Relaxed surfaces of Mg5Pd6Si (Cmmm)

Miller indices refer to the conventional cell with roughly a = 4.5 Å, b = 13.5 Å, c = 6.2 Å. A slab's termination, or an adsorbate's site, needn't be the most stable one. Unless it was free, the lattice is the bulk crystal's, which may come from another functional.

A (010) slab (10 Mg, 12 Pd and 2 Si atoms), relaxed in RPBE:
24
Lattice="4.5268 0 0 0 6.3494 0 0 0 25.7489" pbc="T T F"
Mg 0 3.175 7.012
Mg 0 0 7.196
Pd 2.263 1.702 7.51
Pd 2.263 4.647 7.51
Mg 2.263 0 9.515
Pd 0 1.716 9.486
Si 2.263 3.175 9.527
Pd 0 4.634 9.486
Pd 2.263 1.661 11.605
Pd 2.263 4.688 11.605
Mg 0 0 11.774
Mg 0 3.175 11.807
Mg 2.263 3.175 13.942
Mg 2.263 0 13.975
Pd 0 1.661 14.144
Pd 0 4.688 14.144
Mg 0 0 16.234
Si 0 3.175 16.222
Pd 2.263 1.716 16.263
Pd 2.263 4.634 16.263
Pd 0 1.702 18.239
Pd 0 4.647 18.239
Mg 2.263 0 18.553
Mg 2.263 3.175 18.737

A (010) slab with H added as an adsorbate (1 H, 20 Mg, 24 Pd and 4 Si atoms), relaxed in RPBE with the first 32 atoms held:
49
Lattice="4.5268 6.3494 0 -4.5268 6.3494 0 0 0 25.7489" pbc="T T F"
Mg 0 3.175 5.762
Mg 0 9.524 5.762
Mg 0 0 5.946
Mg 0 6.349 5.946
Pd -2.263 4.647 6.26
Pd 2.263 4.647 6.26
Pd -2.263 8.052 6.26
Pd 2.263 8.052 6.26
Pd 0 1.716 8.236
Pd 0 4.634 8.236
Pd 0 8.065 8.236
Pd 0 10.983 8.236
Si -2.263 3.175 8.277
Si 2.263 3.175 8.277
Mg -2.263 6.349 8.265
Mg 2.263 6.349 8.265
Pd -2.263 4.688 10.355
Pd 2.263 4.688 10.355
Pd -2.263 8.011 10.355
Pd 2.263 8.011 10.355
Mg 0 0 10.524
Mg 0 6.349 10.524
Mg 0 3.175 10.557
Mg 0 9.524 10.557
Mg -2.263 3.175 12.692
Mg 2.263 3.175 12.692
Mg -2.263 6.349 12.725
Mg 2.263 6.349 12.725
Pd 0 1.661 12.894
Pd 0 4.688 12.894
Pd 0 8.011 12.894
Pd 0 11.037 12.894
Mg 0 0 14.961
Si 0 3.105 14.993
Pd -2.282 4.645 15
Pd 2.282 4.645 15
Mg 0 6.349 14.993
Pd -2.282 8.054 15
Pd 2.282 8.054 15
Si 0 9.594 14.993
Pd 0 4.573 16.952
Pd 0 8.126 16.952
Pd 0 1.568 17.069
Pd 0 11.131 17.069
Mg -2.179 6.349 17.288
Mg 2.179 6.349 17.288
Mg -2.263 3.175 17.448
Mg 2.263 3.175 17.448
H 0 0 18.021

A (010) slab with H added as an adsorbate (1 H, 20 Mg, 24 Pd and 4 Si atoms), relaxed in RPBE with the first 32 atoms held:
49
Lattice="4.5268 6.3494 0 -4.5268 6.3494 0 0 0 25.7489" pbc="T T F"
Mg 0 3.175 5.762
Mg 0 9.524 5.762
Mg 0 0 5.946
Mg 0 6.349 5.946
Pd -2.263 4.647 6.26
Pd 2.263 4.647 6.26
Pd -2.263 8.052 6.26
Pd 2.263 8.052 6.26
Pd 0 1.716 8.236
Pd 0 4.634 8.236
Pd 0 8.065 8.236
Pd 0 10.983 8.236
Si -2.263 3.175 8.277
Si 2.263 3.175 8.277
Mg -2.263 6.349 8.265
Mg 2.263 6.349 8.265
Pd -2.263 4.688 10.355
Pd 2.263 4.688 10.355
Pd -2.263 8.011 10.355
Pd 2.263 8.011 10.355
Mg 0 0 10.524
Mg 0 6.349 10.524
Mg 0 3.175 10.557
Mg 0 9.524 10.557
Mg -2.263 3.175 12.692
Mg 2.263 3.175 12.692
Mg -2.263 6.349 12.725
Mg 2.263 6.349 12.725
Pd 0 1.661 12.894
Pd 0 4.688 12.894
Pd 0 8.011 12.894
Pd 0 11.037 12.894
Si -0.013 3.19 14.954
Pd 2.321 4.61 15.044
Pd -2.271 4.654 14.981
Mg -0.007 6.343 14.97
Mg 4.501 6.345 14.991
Pd -2.311 8.02 15.023
Pd 2.221 8.092 15.023
Si -0.007 9.533 14.974
Pd -0.068 1.747 16.961
Pd -0.025 4.662 16.968
Pd -0.061 8.01 16.977
Pd -0.053 11.007 17.059
Mg -2.321 6.326 17.319
Mg 2.216 6.357 17.283
Mg 2.216 3.162 17.466
Mg 2.194 9.555 17.481
H 1.024 11.151 18.382

A (100) slab (25 Mg, 30 Pd and 5 Si atoms), relaxed in r2SCAN:
60
Lattice="6.1575 0 0 0 13.3651 0 0 0 23.237" pbc="T T F"
Mg 0 0 7.036
Mg 3.079 4.394 6.963
Mg 3.079 8.971 6.963
Mg 0 4.422 7.077
Mg 0 8.943 7.077
Pd 1.646 2.076 7.278
Pd 4.512 2.076 7.278
Pd 1.646 11.289 7.278
Pd 4.512 11.289 7.278
Si 3.079 0 7.351
Pd 1.629 6.683 7.435
Pd 4.529 6.683 7.435
Mg 0 2.257 9.364
Mg 3.079 2.274 9.433
Pd 1.608 4.539 9.368
Pd 4.549 4.539 9.368
Si 3.079 6.683 9.437
Pd 1.608 8.827 9.368
Pd 4.549 8.827 9.368
Mg 0 11.108 9.364
Mg 3.079 11.092 9.433
Pd 1.619 0 9.464
Pd 4.539 0 9.464
Mg 0 6.683 9.485
Mg 0 0 11.619
Si 3.079 0 11.619
Pd 1.574 2.121 11.619
Pd 4.584 2.121 11.619
Mg 0 4.41 11.619
Mg 3.079 4.397 11.619
Pd 1.656 6.683 11.619
Pd 4.502 6.683 11.619
Mg 0 8.955 11.619
Mg 3.079 8.968 11.619
Pd 1.574 11.244 11.619
Pd 4.584 11.244 11.619
Pd 1.619 0 13.773
Pd 4.539 0 13.773
Mg 3.079 2.274 13.804
Mg 0 6.683 13.752
Si 3.079 6.683 13.8
Mg 3.079 11.092 13.804
Mg 0 2.257 13.873
Pd 1.608 4.539 13.869
Pd 4.549 4.539 13.869
Pd 1.608 8.827 13.869
Pd 4.549 8.827 13.869
Mg 0 11.108 13.873
Pd 1.629 6.683 15.802
Pd 4.529 6.683 15.802
Si 3.079 0 15.886
Pd 1.646 2.076 15.959
Pd 4.512 2.076 15.959
Pd 1.646 11.289 15.959
Pd 4.512 11.289 15.959
Mg 0 0 16.201
Mg 0 4.422 16.16
Mg 0 8.943 16.16
Mg 3.079 4.394 16.274
Mg 3.079 8.971 16.274

A (132) slab (25 Mg, 30 Pd and 5 Si atoms), relaxed in r2SCAN:
60
Lattice="9.3563 0 0 -3.1794 8.9036 0 0 0 23.3591" pbc="T T F"
Mg 1.098 3.815 7.029
Mg 2.089 0.774 7.131
Mg 6.187 2.207 7.116
Mg 5.193 5.22 7.185
Mg 4.219 8.218 7.168
Pd 3.634 2.996 7.409
Pd 2.48 6.06 7.396
Si 0.043 6.65 7.442
Pd -2.352 7.282 7.35
Pd 1.477 8.756 7.406
Pd -1.459 4.52 7.516
Pd -0.565 1.715 7.561
Pd 5.857 3.658 9.438
Mg -3.067 8.887 9.387
Pd 6.853 0.758 9.539
Mg 4.175 1.49 9.489
Pd 1.486 2.323 9.451
Si -1.035 3.047 9.519
Mg 3.157 4.508 9.477
Pd 0.486 5.159 9.487
Pd 4.652 6.789 9.548
Pd -0.497 8.123 9.456
Mg -2.11 5.972 9.567
Mg 2.086 7.412 9.557
Pd 8.794 1.479 11.538
Mg 2.137 0.769 11.64
Pd -1.508 4.377 11.621
Mg 6.229 2.263 11.702
Pd 3.633 3.08 11.738
Mg 1.062 3.728 11.68
Mg 5.252 5.193 11.657
Mg -0.012 6.687 11.719
Pd 6.606 7.501 11.669
Si 4.151 8.18 11.68
Pd 1.695 8.859 11.691
Pd 2.687 5.978 11.822
Mg 0.038 0.044 13.802
Pd 6.829 0.668 13.811
Mg 4.234 1.484 13.792
Si 3.159 4.41 13.84
Pd 4.628 6.698 13.82
Pd 1.638 2.297 13.872
Mg -1.032 2.949 13.882
Pd 5.624 3.799 13.921
Pd 0.639 5.133 13.908
Mg -2.05 5.966 13.87
Pd -0.558 8.237 13.903
Mg 2.013 7.473 13.972
Pd 3.583 2.936 15.843
Pd 2.689 5.741 15.798
Si 2.082 0.806 15.917
Pd 4.477 0.174 16.009
Pd -0.355 1.397 15.964
Pd -1.509 4.461 15.951
Pd -2.532 7.604 15.953
Mg 6.288 2.236 16.174
Mg 5.293 5.25 16.243
Mg 0.035 6.682 16.228
Mg 4.082 8.142 16.191
Mg 1.027 3.641 16.33

A (110) slab (15 Mg, 18 Pd and 3 Si atoms), relaxed in r2SCAN with the first 12 atoms held:
36
Lattice="6.1575 0 0 0 7.0446 0 0 0 26.2912" pbc="T T F"
Pd 1.642 6.339 11.389
Pd 4.515 6.339 11.389
Mg 0 1.444 12.106
Mg 3.079 1.466 12.114
Pd 1.604 3.652 12.843
Pd 4.553 3.652 12.843
Mg 0 5.634 13.504
Si 3.079 5.634 13.504
Pd 1.604 0.571 14.165
Pd 4.553 0.571 14.165
Mg 0 2.779 14.902
Mg 3.079 2.757 14.894
Pd 1.667 0.467 7.478
Pd 4.491 0.467 7.478
Mg 3.079 2.775 7.723
Mg 0 2.687 7.811
Pd 1.596 4.867 8.612
Pd 4.562 4.867 8.612
Si 3.079 6.845 9.312
Mg 0 6.904 9.341
Pd 1.608 1.965 9.92
Pd 4.55 1.965 9.92
Mg 3.079 4.136 10.645
Mg 0 4.14 10.658
Pd 1.627 4.932 15.581
Pd 4.53 4.932 15.581
Mg 0 0.031 16.319
Mg 3.079 0.099 16.313
Pd 1.61 2.296 17.179
Pd 4.548 2.296 17.179
Si 3.079 4.302 17.566
Mg 0 4.248 17.87
Pd 1.66 6.208 18.295
Pd 4.498 6.208 18.295
Mg 0 1.104 19.047
Mg 3.079 1.252 19.141
